Relaxed structures from a DFT study of Si at the Σ11 (332)[1-10] symmetric tilt grain boundary in bcc Mo

They can include metastable forms and reference structures, such as a clean host or a free molecule. Learned potentials proposed many of the starting structures, and made any amorphous part.

A periodic cell (Mo151Si), relaxed in r2SCAN with the first 24 atoms held:
152
Lattice="8.9117 5.225 0 -8.9117 5.225 0 0 0 25.9668" pbc="T T T"
Mo 0 1.098 0.653
Mo -4.456 6.323 0.653
Mo 0 6.323 0.653
Mo 4.456 6.323 0.653
Mo -6.684 4.911 0.96
Mo -2.228 4.911 0.96
Mo 2.228 4.911 0.96
Mo 6.684 4.911 0.96
Mo -4.456 3.46 1.868
Mo 0 3.46 1.868
Mo 4.456 3.46 1.868
Mo 0 8.685 1.868
Mo 0 0.848 24.099
Mo -4.456 6.073 24.099
Mo 0 6.073 24.099
Mo 4.456 6.073 24.099
Mo -2.228 2.299 25.007
Mo 2.228 2.299 25.007
Mo -2.228 7.524 25.007
Mo 2.228 7.524 25.007
Mo -4.456 3.711 25.314
Mo 0 3.711 25.314
Mo 4.456 3.711 25.314
Mo 0 8.936 25.314
Mo -2.228 2.024 2.458
Mo 2.227 2.024 2.453
Mo -2.228 7.248 2.453
Mo 2.227 7.249 2.458
Mo 0.002 0.581 3.154
Mo -4.456 5.804 3.154
Mo 0 5.805 3.155
Mo 4.456 5.805 3.151
Mo -6.684 4.393 3.789
Mo -2.227 4.393 3.791
Mo 2.227 4.393 3.79
Mo 6.685 4.393 3.791
Mo -4.456 2.958 4.499
Mo 0.001 2.959 4.497
Mo 4.455 2.959 4.49
Mo -0.001 8.185 4.497
Mo -2.225 1.534 5.148
Mo 2.231 6.758 5.149
Mo 2.233 1.535 5.155
Mo -2.228 6.76 5.154
Mo 0.004 0.103 5.83
Mo -4.455 5.326 5.826
Mo 0 5.329 5.831
Mo 4.456 5.322 5.829
Mo -2.225 3.9 6.499
Mo 2.228 3.896 6.5
Mo -2.224 9.122 6.501
Mo 2.229 9.125 6.498
Mo 0.006 2.472 7.173
Mo -4.451 7.696 7.177
Mo 0 7.697 7.172
Mo 4.46 7.691 7.171
Mo -6.678 6.264 7.86
Mo -2.23 6.264 7.86
Mo 2.23 6.264 7.854
Mo 6.688 6.263 7.851
Mo -4.453 4.844 8.484
Mo -0.008 4.843 8.509
Mo 4.459 4.827 8.5
Mo 0.018 10.066 8.51
Mo -2.221 3.401 9.204
Mo 2.233 3.408 9.216
Mo -2.223 8.632 9.216
Mo 2.228 8.626 9.203
Mo 0.005 1.989 9.841
Mo -4.452 7.212 9.847
Mo 0.002 7.214 9.841
Mo 4.462 7.201 9.83
Mo 2.232 5.768 10.54
Mo 6.689 5.767 10.538
Mo -6.639 5.801 10.604
Mo -2.262 5.798 10.604
Mo -4.455 4.312 11.076
Mo 0.01 4.344 11.104
Mo 4.462 4.345 11.114
Mo 0.001 9.567 11.104
Mo -2.213 2.907 12.04
Mo 2.221 8.131 12.036
Mo 2.228 2.84 12.127
Mo -2.219 8.069 12.126
Mo -0.013 1.494 12.332
Si -4.449 6.584 12.32
Mo 0.018 6.719 12.332
Mo 4.46 6.736 12.327
Mo 4.455 4.134 13.601
Mo -4.454 4.179 13.606
Mo -0.004 4.151 13.628
Mo 0.009 9.378 13.628
Mo -6.671 5.59 13.933
Mo -2.233 5.59 13.938
Mo 2.235 5.564 13.969
Mo 6.68 5.564 13.967
Mo -0.004 1.793 14.839
Mo -4.453 7.019 14.786
Mo 0.008 7.019 14.838
Mo 4.46 7.014 14.83
Mo -2.232 3.213 15.426
Mo 2.23 3.212 15.42
Mo -2.225 8.438 15.417
Mo 2.238 8.44 15.427
Mo -4.454 4.667 16.122
Mo -0.004 4.661 16.123
Mo 4.458 4.65 16.114
Mo 0.01 9.887 16.122
Mo -6.673 6.07 16.752
Mo -2.235 6.069 16.751
Mo 2.232 6.065 16.758
Mo 6.682 6.065 16.76
Mo 0.004 2.274 17.466
Mo -4.453 7.505 17.458
Mo 0.001 7.499 17.466
Mo 4.459 7.495 17.461
Mo -2.228 3.695 18.115
Mo 2.23 3.693 18.118
Mo -2.226 8.918 18.116
Mo 2.23 8.92 18.116
Mo -4.454 5.12 18.794
Mo 0 5.122 18.795
Mo 4.457 5.116 18.793
Mo 0.006 10.346 18.796
Mo -2.226 1.32 19.467
Mo 2.231 1.321 19.465
Mo -2.229 6.546 19.465
Mo 2.23 6.545 19.467
Mo -4.454 2.744 20.139
Mo 0 2.745 20.141
Mo 4.456 2.743 20.142
Mo 0.001 7.97 20.141
Mo -6.682 4.171 20.819
Mo -2.227 4.172 20.819
Mo 2.229 4.171 20.82
Mo 6.685 4.171 20.819
Mo 0 0.368 21.468
Mo -4.456 5.592 21.467
Mo -0.001 5.593 21.468
Mo 4.455 5.592 21.469
Mo -2.227 1.797 22.177
Mo 2.229 1.796 22.177
Mo -2.226 7.022 22.177
Mo 2.229 7.021 22.177
Mo -4.456 3.203 22.815
Mo 0 3.204 22.816
Mo 4.456 3.203 22.815
Mo 0 8.428 22.816
Mo -6.684 4.648 23.508
Mo -2.228 4.649 23.508
Mo 2.227 4.649 23.51
Mo 6.683 4.649 23.51

A periodic cell (Mo151Si), relaxed in r2SCAN with the first 24 atoms held:
152
Lattice="8.9117 5.225 0 -8.9117 5.225 0 0 0 25.9668" pbc="T T T"
Mo 0 1.098 0.653
Mo -4.456 6.323 0.653
Mo 0 6.323 0.653
Mo 4.456 6.323 0.653
Mo -6.684 4.911 0.96
Mo -2.228 4.911 0.96
Mo 2.228 4.911 0.96
Mo 6.684 4.911 0.96
Mo -4.456 3.46 1.868
Mo 0 3.46 1.868
Mo 4.456 3.46 1.868
Mo 0 8.685 1.868
Mo 0 0.848 24.099
Mo -4.456 6.073 24.099
Mo 0 6.073 24.099
Mo 4.456 6.073 24.099
Mo -2.228 2.299 25.007
Mo 2.228 2.299 25.007
Mo -2.228 7.524 25.007
Mo 2.228 7.524 25.007
Mo -4.456 3.711 25.314
Mo 0 3.711 25.314
Mo 4.456 3.711 25.314
Mo 0 8.936 25.314
Mo -2.228 2.01 2.455
Mo 2.226 2.008 2.451
Mo -2.229 7.234 2.453
Mo 2.226 7.233 2.453
Mo 0 0.563 3.155
Mo -4.456 5.788 3.156
Mo -0.001 5.788 3.155
Mo 4.456 5.79 3.151
Mo -6.684 4.368 3.79
Mo -2.227 4.369 3.791
Mo 2.23 4.37 3.796
Mo 6.682 4.369 3.795
Mo -4.459 2.927 4.497
Mo 0 2.932 4.499
Mo 4.453 2.93 4.495
Mo -0.003 8.157 4.5
Mo -2.224 1.495 5.154
Mo 2.226 1.498 5.151
Mo -2.225 6.724 5.153
Mo 2.224 6.72 5.153
Mo -0.004 0.063 5.828
Mo -4.456 5.282 5.826
Mo 0.002 5.287 5.83
Mo 4.455 5.285 5.828
Mo -2.226 3.857 6.498
Mo 2.229 3.853 6.505
Mo -2.231 9.078 6.506
Mo 2.224 9.082 6.5
Mo 0.014 2.423 7.181
Mo -4.457 7.643 7.151
Mo -0.014 7.65 7.181
Mo 4.456 7.633 7.161
Mo -6.696 6.204 7.856
Mo -2.221 6.204 7.857
Mo 2.222 6.209 7.863
Mo 6.686 6.208 7.864
Mo -4.456 4.767 8.482
Mo -0.001 4.781 8.5
Mo 4.455 4.783 8.474
Mo -0.002 10.007 8.501
Mo -2.225 3.339 9.197
Mo 2.224 8.565 9.197
Mo 2.273 3.363 9.261
Mo -2.274 8.586 9.261
Mo -0.005 1.916 9.817
Mo -4.459 7.099 9.771
Mo 0 7.141 9.819
Mo 4.455 7.146 9.804
Mo -6.688 5.659 10.601
Mo -2.223 5.659 10.603
Mo 2.234 5.656 10.636
Mo 6.679 5.656 10.64
Mo -4.456 4.226 11.01
Mo -0.014 4.233 11.033
Si 4.456 4.153 10.97
Mo 0.014 9.457 11.033
Mo 4.46 6.614 12.249
Mo 0.019 1.453 12.305
Mo -4.45 6.717 12.268
Mo -0.005 6.676 12.307
Mo -2.227 2.815 12.521
Mo 2.231 2.87 12.477
Mo 2.248 8.039 12.524
Mo -2.209 8.093 12.475
Mo -4.44 4.245 13.53
Mo 4.47 4.249 13.478
Mo 0.004 4.239 13.562
Mo 0.024 9.466 13.56
Mo -6.662 5.678 14.062
Mo -2.224 5.677 14.062
Mo 2.228 5.67 14.055
Mo 6.708 5.67 14.051
Mo 0.02 1.891 14.796
Mo -4.444 7.128 14.772
Mo 0.002 7.116 14.796
Mo 4.468 7.105 14.764
Mo -2.224 3.284 15.42
Mo 2.252 3.293 15.419
Mo -2.228 8.518 15.419
Mo 2.248 8.51 15.419
Mo -4.445 4.718 16.115
Mo 0.009 4.721 16.129
Mo 4.467 4.73 16.112
Mo 0.012 9.946 16.128
Mo -6.669 6.13 16.766
Mo -2.224 6.13 16.765
Mo 2.24 6.13 16.767
Mo 6.691 6.13 16.766
Mo 0.01 2.331 17.459
Mo -4.446 7.556 17.453
Mo 0.01 7.556 17.458
Mo 4.465 7.555 17.453
Mo -2.221 3.746 18.12
Mo 2.238 3.748 18.118
Mo -2.222 8.973 18.118
Mo 2.238 8.97 18.12
Mo -4.447 5.168 18.797
Mo 0.007 5.168 18.799
Mo 4.463 5.166 18.794
Mo 0.008 10.393 18.799
Mo -2.223 1.363 19.472
Mo 2.234 1.364 19.471
Mo -2.223 6.589 19.47
Mo 2.234 6.589 19.473
Mo -4.451 2.779 20.138
Mo 0.005 2.78 20.139
Mo 4.461 2.78 20.138
Mo 0.004 8.005 20.138
Mo -6.679 4.203 20.821
Mo -2.224 4.203 20.821
Mo 2.233 4.204 20.821
Mo 6.687 4.204 20.821
Mo 0.003 0.391 21.471
Mo -4.453 5.617 21.471
Mo 0.002 5.616 21.472
Mo 4.458 5.617 21.473
Mo -2.226 1.819 22.176
Mo 2.231 1.818 22.176
Mo -2.225 7.043 22.176
Mo 2.231 7.044 22.177
Mo -4.454 3.218 22.816
Mo 0.001 3.217 22.816
Mo 4.457 3.218 22.815
Mo 0.002 8.443 22.816
Mo -6.683 4.661 23.51
Mo -2.228 4.66 23.51
Mo 2.228 4.66 23.509
Mo 6.684 4.659 23.509

A periodic cell (Mo152Si), relaxed in r2SCAN with the first 24 atoms held:
153
Lattice="8.9117 5.225 0 -8.9117 5.225 0 0 0 25.9668" pbc="T T T"
Mo 0 1.098 0.653
Mo -4.456 6.323 0.653
Mo 0 6.323 0.653
Mo 4.456 6.323 0.653
Mo -6.684 4.911 0.96
Mo -2.228 4.911 0.96
Mo 2.228 4.911 0.96
Mo 6.684 4.911 0.96
Mo -4.456 3.46 1.868
Mo 0 3.46 1.868
Mo 4.456 3.46 1.868
Mo 0 8.685 1.868
Mo 0 0.848 24.099
Mo -4.456 6.073 24.099
Mo 0 6.073 24.099
Mo 4.456 6.073 24.099
Mo -2.228 2.299 25.007
Mo 2.228 2.299 25.007
Mo -2.228 7.524 25.007
Mo 2.228 7.524 25.007
Mo -4.456 3.711 25.314
Mo 0 3.711 25.314
Mo 4.456 3.711 25.314
Mo 0 8.936 25.314
Mo -2.229 2.021 2.442
Mo 2.228 2.024 2.439
Mo -2.229 7.246 2.44
Mo 2.227 7.248 2.437
Mo -0.005 0.578 3.135
Mo -4.45 5.803 3.135
Mo 0 5.805 3.141
Mo 4.456 5.805 3.142
Mo -6.683 4.39 3.761
Mo -2.225 4.389 3.769
Mo 2.229 4.396 3.764
Mo 6.682 4.39 3.77
Mo -4.456 2.956 4.476
Mo -0.006 2.962 4.474
Mo 4.459 2.962 4.474
Mo -0.003 8.182 4.476
Mo -2.228 1.529 5.125
Mo 2.23 1.537 5.095
Mo -2.224 6.754 5.125
Mo 2.23 6.761 5.122
Mo -0.009 0.097 5.786
Mo -4.443 5.321 5.786
Mo -0.001 5.326 5.796
Mo 4.458 5.326 5.799
Mo -2.223 3.894 6.468
Mo 2.229 3.921 6.46
Mo -2.23 9.12 6.468
Mo 2.229 9.112 6.455
Mo -0.012 2.48 7.125
Mo -4.438 7.704 7.125
Mo -0.005 7.685 7.135
Mo 4.468 7.684 7.136
Mo -6.683 6.298 7.689
Mo -2.222 6.248 7.83
Mo 6.682 6.25 7.83
Mo 2.229 6.26 7.817
Mo -4.433 4.834 8.424
Mo -0.018 10.059 8.425
Mo -0.006 4.838 8.476
Mo 4.469 4.838 8.476
Mo 2.233 3.438 9.132
Mo 2.233 8.615 9.115
Mo -2.239 3.391 9.198
Mo -2.209 8.617 9.197
Mo -0.045 1.994 9.796
Mo -4.404 7.218 9.796
Mo 0.003 7.189 9.787
Mo 4.457 7.189 9.787
Mo -6.68 5.89 10.119
Mo -2.252 5.704 10.594
Mo 6.716 5.704 10.596
Mo 2.23 5.766 10.57
Mo -4.466 4.243 11.002
Mo 0.007 4.282 11.043
Mo 4.456 4.283 11.044
Mo 0.019 9.469 11.002
Mo 2.233 2.946 12.009
Si -6.679 4.991 12.228
Mo 0.134 1.433 12.322
Mo -0.046 6.638 12.294
Mo 4.508 6.637 12.293
Mo -4.583 6.658 12.322
Mo -2.166 2.77 12.526
Mo -2.278 7.998 12.529
Mo 2.232 7.815 12.722
Mo -4.469 4.184 13.59
Mo -0.026 4.181 13.602
Mo 4.492 4.181 13.602
Mo 0.021 9.409 13.59
Mo 2.232 5.544 14.048
Mo -2.26 5.632 14.067
Mo 6.725 5.634 14.068
Mo -6.682 5.712 14.453
Mo -0.008 7.051 14.834
Mo 4.472 7.052 14.833
Mo -0.024 1.85 14.868
Mo -4.424 7.073 14.868
Mo -2.242 3.242 15.46
Mo 2.231 3.261 15.468
Mo 2.232 8.428 15.511
Mo -2.207 8.466 15.459
Mo -4.436 4.667 16.199
Mo -0.007 4.681 16.156
Mo 4.471 4.682 16.156
Mo -0.014 9.891 16.199
Mo -2.224 6.086 16.809
Mo 2.231 6.074 16.806
Mo 6.686 6.087 16.808
Mo -6.682 6.104 16.923
Mo -0.008 2.298 17.516
Mo -4.443 7.524 17.514
Mo 0.002 7.512 17.498
Mo 4.46 7.512 17.498
Mo -2.225 3.708 18.166
Mo 2.23 3.726 18.166
Mo -2.228 8.933 18.165
Mo 2.231 8.927 18.181
Mo -4.441 5.132 18.846
Mo 0 5.136 18.832
Mo 4.46 5.136 18.831
Mo -0.011 10.357 18.846
Mo -2.229 1.334 19.508
Mo 2.228 1.34 19.527
Mo -2.225 6.559 19.506
Mo 2.228 6.56 19.51
Mo -4.454 2.751 20.173
Mo 0.001 2.759 20.175
Mo 4.456 2.758 20.175
Mo -0.002 7.977 20.172
Mo -6.682 4.181 20.853
Mo -2.226 4.181 20.852
Mo 2.229 4.186 20.852
Mo 6.682 4.181 20.852
Mo -0.004 0.373 21.502
Mo -4.455 5.597 21.501
Mo -0.002 5.599 21.492
Mo 4.455 5.599 21.492
Mo -2.227 1.805 22.199
Mo 2.228 1.805 22.202
Mo -2.228 7.029 22.198
Mo 2.228 7.029 22.2
Mo -4.456 3.208 22.831
Mo -0.001 3.209 22.831
Mo 4.456 3.21 22.831
Mo -0.001 8.432 22.83
Mo -6.685 4.649 23.532
Mo -2.228 4.651 23.528
Mo 2.228 4.652 23.525
Mo 6.683 4.651 23.529

A periodic cell (Mo151Si), relaxed in r2SCAN with the first 24 atoms held:
152
Lattice="8.9117 5.225 0 -8.9117 5.225 0 0 0 25.9668" pbc="T T T"
Mo 0 1.098 0.653
Mo -4.456 6.323 0.653
Mo 0 6.323 0.653
Mo 4.456 6.323 0.653
Mo -6.684 4.911 0.96
Mo -2.228 4.911 0.96
Mo 2.228 4.911 0.96
Mo 6.684 4.911 0.96
Mo -4.456 3.46 1.868
Mo 0 3.46 1.868
Mo 4.456 3.46 1.868
Mo 0 8.685 1.868
Mo 0 0.848 24.099
Mo -4.456 6.073 24.099
Mo 0 6.073 24.099
Mo 4.456 6.073 24.099
Mo -2.228 2.299 25.007
Mo 2.228 2.299 25.007
Mo -2.228 7.524 25.007
Mo 2.228 7.524 25.007
Mo -4.456 3.711 25.314
Mo 0 3.711 25.314
Mo 4.456 3.711 25.314
Mo 0 8.936 25.314
Mo -2.228 7.258 2.449
Mo -2.228 2.029 2.461
Mo 2.227 2.028 2.456
Mo 2.227 7.255 2.455
Mo 0 0.587 3.151
Mo -4.453 5.813 3.155
Mo -0.002 5.813 3.155
Mo 4.456 5.811 3.151
Mo -6.683 4.402 3.791
Mo -2.227 4.405 3.787
Mo 2.23 4.402 3.79
Mo 6.685 4.4 3.789
Mo -4.457 2.973 4.497
Mo 0.002 2.973 4.498
Mo 4.454 2.97 4.496
Mo 0.002 8.195 4.496
Mo 2.227 1.548 5.146
Mo -2.225 6.774 5.146
Mo 2.234 6.772 5.146
Mo -2.224 1.551 5.15
Mo 0 0.123 5.825
Mo -4.452 5.342 5.822
Mo 0.001 5.343 5.823
Mo 4.461 5.349 5.826
Mo -6.672 3.92 6.507
Mo -2.226 3.916 6.491
Mo 2.222 3.92 6.508
Mo -2.225 9.143 6.489
Mo 0.007 2.492 7.175
Mo -4.457 7.722 7.153
Mo 0.011 7.723 7.154
Mo 4.458 7.716 7.173
Mo -6.68 6.282 7.846
Mo -2.225 6.285 7.845
Mo 2.231 6.282 7.848
Mo 6.688 6.288 7.854
Mo -4.427 4.872 8.499
Mo -0.019 4.873 8.498
Mo 4.46 4.867 8.496
Mo 0.007 10.092 8.494
Mo -2.223 3.441 9.22
Mo 2.245 3.422 9.211
Mo -2.221 8.641 9.187
Mo 2.224 8.648 9.211
Mo 0.017 2.022 9.839
Mo -4.444 7.243 9.807
Mo -0.003 7.243 9.81
Mo 4.449 7.246 9.838
Mo -6.663 5.787 10.549
Mo 2.22 5.788 10.548
Mo 6.691 5.819 10.537
Si -2.223 5.832 10.573
Mo -4.452 4.357 11.101
Mo 0.011 4.356 11.102
Mo 4.466 4.371 11.102
Mo 0.006 9.597 11.103
Mo -2.225 2.934 12.019
Mo -2.225 8.199 11.986
Mo 2.253 2.883 12.081
Mo 2.211 8.105 12.087
Mo 0.007 1.501 12.331
Mo -4.349 6.706 12.283
Mo -0.097 6.706 12.284
Mo 4.457 6.726 12.33
Mo -4.463 4.123 13.629
Mo 0 4.123 13.63
Mo 4.439 4.124 13.617
Mo 0.01 9.349 13.618
Mo 6.682 5.534 13.912
Mo -6.681 5.554 13.947
Mo 2.22 5.554 13.948
Mo -2.229 5.533 14.005
Mo -0.002 1.765 14.846
Mo -4.478 6.987 14.824
Mo 0.015 6.988 14.826
Mo 4.451 6.991 14.845
Mo -2.231 3.185 15.434
Mo 2.222 3.193 15.434
Mo -2.23 8.415 15.405
Mo 2.228 8.418 15.435
Mo -4.463 4.638 16.128
Mo 0.003 4.637 16.129
Mo 4.455 4.634 16.119
Mo -0.003 9.859 16.12
Mo -2.231 6.047 16.745
Mo -6.689 6.046 16.766
Mo 2.227 6.045 16.765
Mo 6.68 6.043 16.757
Mo -0.002 2.25 17.472
Mo -4.456 7.479 17.465
Mo -0.002 7.479 17.464
Mo 4.456 7.475 17.472
Mo -2.231 3.676 18.118
Mo 2.227 3.675 18.122
Mo -2.231 8.901 18.116
Mo 2.224 8.9 18.122
Mo -4.455 5.105 18.797
Mo -0.003 5.106 18.797
Mo 4.454 5.103 18.796
Mo -0.002 10.328 18.796
Mo 2.227 1.306 19.47
Mo -2.23 6.531 19.468
Mo 2.226 6.53 19.47
Mo 6.682 6.53 19.473
Mo -4.458 2.731 20.143
Mo -0.003 2.731 20.144
Mo 4.455 2.732 20.143
Mo -0.004 7.957 20.143
Mo -6.685 4.161 20.821
Mo -2.229 4.161 20.823
Mo 2.227 4.161 20.821
Mo 6.683 4.16 20.819
Mo -0.002 0.358 21.471
Mo -4.459 5.583 21.47
Mo -0.002 5.582 21.47
Mo 4.454 5.583 21.471
Mo -2.228 1.789 22.179
Mo 2.228 1.79 22.179
Mo -2.228 7.015 22.178
Mo 2.228 7.015 22.18
Mo -4.458 3.198 22.817
Mo -0.001 3.198 22.816
Mo 4.455 3.198 22.815
Mo -0.001 8.423 22.815
Mo -6.685 4.644 23.512
Mo -2.229 4.645 23.51
Mo 2.227 4.644 23.512
Mo 6.683 4.645 23.511

A periodic cell (Mo151Si), relaxed in r2SCAN with the first 24 atoms held:
152
Lattice="8.9117 5.225 0 -8.9117 5.225 0 0 0 25.9668" pbc="T T T"
Mo 0 1.098 0.653
Mo -4.456 6.323 0.653
Mo 0 6.323 0.653
Mo 4.456 6.323 0.653
Mo -6.684 4.911 0.96
Mo -2.228 4.911 0.96
Mo 2.228 4.911 0.96
Mo 6.684 4.911 0.96
Mo -4.456 3.46 1.868
Mo 0 3.46 1.868
Mo 4.456 3.46 1.868
Mo 0 8.685 1.868
Mo 0 0.848 24.099
Mo -4.456 6.073 24.099
Mo 0 6.073 24.099
Mo 4.456 6.073 24.099
Mo -2.228 2.299 25.007
Mo 2.228 2.299 25.007
Mo -2.228 7.524 25.007
Mo 2.228 7.524 25.007
Mo -4.456 3.711 25.314
Mo 0 3.711 25.314
Mo 4.456 3.711 25.314
Mo 0 8.936 25.314
Mo -2.228 2.025 2.461
Mo 2.228 2.029 2.458
Mo -2.228 7.256 2.457
Mo 2.229 7.254 2.458
Mo 0.003 0.584 3.152
Mo -4.457 5.81 3.15
Mo 0.002 5.811 3.151
Mo 4.454 5.808 3.153
Mo -6.684 4.398 3.788
Mo -2.227 4.4 3.792
Mo 2.229 4.399 3.788
Mo 6.685 4.398 3.792
Mo -4.453 2.971 4.498
Mo -0.001 2.971 4.497
Mo 4.458 2.967 4.491
Mo -0.001 8.192 4.492
Mo -2.226 1.541 5.141
Mo -2.226 6.767 5.14
Mo 2.241 1.546 5.157
Mo 2.22 6.772 5.158
Mo 0.005 0.119 5.815
Mo -4.458 5.336 5.823
Mo 0.006 5.336 5.824
Mo 4.454 5.341 5.814
Mo -2.224 3.905 6.501
Mo 2.228 3.909 6.492
Mo -2.225 9.136 6.493
Mo 2.231 9.134 6.494
Mo 0.005 2.488 7.167
Mo -4.424 7.721 7.186
Mo -0.026 7.722 7.184
Mo 4.46 7.712 7.167
Mo -6.686 6.275 7.845
Mo -2.226 6.277 7.838
Mo 2.236 6.273 7.846
Mo 6.687 6.262 7.846
Mo -4.461 4.852 8.488
Mo 0.013 4.853 8.489
Mo 4.458 4.857 8.477
Mo 0.005 10.083 8.479
Mo -2.223 3.43 9.198
Mo 2.236 3.419 9.209
Mo 2.228 8.644 9.208
Si -2.224 8.662 9.244
Mo 0.01 2.017 9.829
Mo -4.462 7.224 9.822
Mo 0.014 7.222 9.821
Mo 4.454 7.242 9.828
Mo -6.682 5.787 10.55
Mo -2.223 5.825 10.498
Mo 2.235 5.787 10.55
Mo 6.689 5.826 10.521
Mo 4.541 4.339 11.059
Mo -4.452 4.351 11.109
Mo 0.006 4.351 11.108
Mo -0.076 9.562 11.059
Mo -2.224 2.929 12.002
Mo -2.224 8.158 12.035
Mo 2.232 2.892 12.052
Mo 2.228 8.116 12.05
Mo -0.002 1.491 12.323
Mo -4.445 6.719 12.322
Mo -0.005 6.719 12.325
Mo 4.461 6.716 12.321
Mo -4.461 4.134 13.63
Mo 0.004 4.135 13.629
Mo 4.428 4.134 13.599
Mo 0.028 9.36 13.599
Mo 6.684 5.532 13.928
Mo -2.228 5.55 13.943
Mo -6.672 5.562 13.965
Mo 2.217 5.561 13.963
Mo 0.001 1.777 14.833
Mo -4.457 7.009 14.833
Mo -0.001 7.009 14.834
Mo 4.455 7.001 14.832
Mo -2.228 3.199 15.428
Mo 2.225 3.204 15.44
Mo -2.227 8.43 15.412
Mo 2.232 8.428 15.44
Mo -4.452 4.647 16.127
Mo -0.002 4.646 16.127
Mo 4.458 4.645 16.116
Mo -0.001 9.87 16.116
Mo -6.685 6.056 16.763
Mo -2.229 6.058 16.757
Mo 2.228 6.056 16.763
Mo 6.683 6.052 16.753
Mo 0 2.258 17.468
Mo -4.452 7.486 17.466
Mo -0.001 7.487 17.466
Mo 4.458 7.483 17.468
Mo -2.228 3.682 18.119
Mo 2.228 3.685 18.12
Mo -2.229 8.909 18.117
Mo 2.227 8.909 18.12
Mo -4.455 5.111 18.797
Mo 0 5.111 18.796
Mo 4.457 5.11 18.796
Mo 0 10.336 18.796
Mo -2.228 1.311 19.468
Mo 2.228 1.312 19.47
Mo -2.228 6.536 19.469
Mo 2.228 6.537 19.469
Mo -4.456 2.736 20.143
Mo -0.001 2.736 20.143
Mo 4.456 2.736 20.142
Mo -0.001 7.96 20.142
Mo -6.684 4.164 20.822
Mo -2.227 4.165 20.821
Mo 2.228 4.165 20.822
Mo 6.684 4.164 20.82
Mo -0.001 0.362 21.469
Mo -4.457 5.587 21.47
Mo -0.001 5.587 21.47
Mo 4.454 5.587 21.469
Mo -2.228 1.792 22.178
Mo 2.229 1.792 22.179
Mo -2.228 7.019 22.179
Mo 2.228 7.017 22.179
Mo -4.456 3.2 22.816
Mo -0.001 3.2 22.816
Mo 4.456 3.201 22.817
Mo -0.002 8.426 22.817
Mo -6.685 4.647 23.509
Mo -2.229 4.647 23.51
Mo 2.227 4.646 23.51
Mo 6.683 4.647 23.51
